Relaxed crystal structures

TiGe2O6 (P42/mnm), relaxed in r2SCAN:
{"group": "P4_2/mnm", "cell": {"a": 4.48, "c": 8.725}, "sites": [["Ti", "2a", 0, 0, 0], ["Ge", "4e", 0, 0, 0.3336], ["O", "4f", 0.3102, 0.3102, 0], ["O", "8j", 0.3026, 0.3026, 0.3295]]}

AlTiSbO6 (P42nm), relaxed in r2SCAN:
{"group": "P4_2nm", "cell": {"a": 4.555, "c": 8.922}, "sites": [["Ti", "2a", 0, 0, 0], ["Al", "2a", 0, 0, 0.3312], ["Sb", "2a", 0, 0, 0.6645], ["O", "4c", 0.3059, 0.3059, 0.993], ["O", "4c", 0.2992, 0.2992, 0.333], ["O", "4c", 0.3091, 0.3091, 0.668]]}

TiSiO4 (Cmcm), relaxed in r2SCAN:
{"group": "Cmcm", "cell": {"a": 5.322, "b": 7.924, "c": 6.202}, "sites": [["Ti", "4a", 0, 0, 0], ["Si", "4c", 0, 0.35, 0.25], ["O", "8f", 0, 0.2317, 0.0398], ["O", "8g", 0.2525, 0.4724, 0.25]]}

YTiSbO6 (P312), relaxed in r2SCAN:
{"group": "P312", "cell": {"a": 5.172, "c": 4.861}, "sites": [["Y", "1a", 0, 0, 0], ["Ti", "1d", "1/3", "2/3", 0.5], ["Sb", "1f", "2/3", "1/3", 0.5], ["O", "6l", 0.3604, 0.9976, 0.2782]]}

HfTi3Sn6O20 (Cmmm), relaxed in r2SCAN:
{"group": "Cmmm", "cell": {"a": 6.692, "b": 6.677, "c": 15.644}, "sites": [["Ti", "2a", 0, 0, 0], ["Ti", "4l", 0, 0.5, 0.3], ["Hf", "2c", 0.5, 0, 0.5], ["Sn", "4k", 0, 0, 0.1992], ["Sn", "4k", 0, 0, 0.3972], ["Sn", "4l", 0, 0.5, 0.0995], ["O", "4h", 0.1926, 0, 0.5], ["O", "4i", 0, 0.2972, 0], ["O", "8n", 0, 0.3089, 0.2032], ["O", "8n", 0, 0.309, 0.3948], ["O", "8o", 0.1912, 0, 0.0957], ["O", "8o", 0.2033, 0, 0.299]]}

HfTiSnO6 (P42nm), relaxed in r2SCAN:
{"group": "P4_2nm", "cell": {"a": 4.737, "c": 9.377}, "sites": [["Ti", "2a", 0, 0, 0], ["Hf", "2a", 0, 0, 0.3316], ["Sn", "2a", 0, 0, 0.6648], ["O", "4c", 0.2955, 0.2955, -0.0009], ["O", "4c", 0.3097, 0.3097, 0.3373], ["O", "4c", 0.3082, 0.3082, 0.6569]]}

ScTiSbO6 (P312), relaxed in r2SCAN:
{"group": "P312", "cell": {"a": 5.103, "c": 4.562}, "sites": [["Sc", "1a", 0, 0, 0], ["Ti", "1d", "1/3", "2/3", 0.5], ["Sb", "1f", "2/3", "1/3", 0.5], ["O", "6l", 0.3469, 0.9971, 0.2667]]}
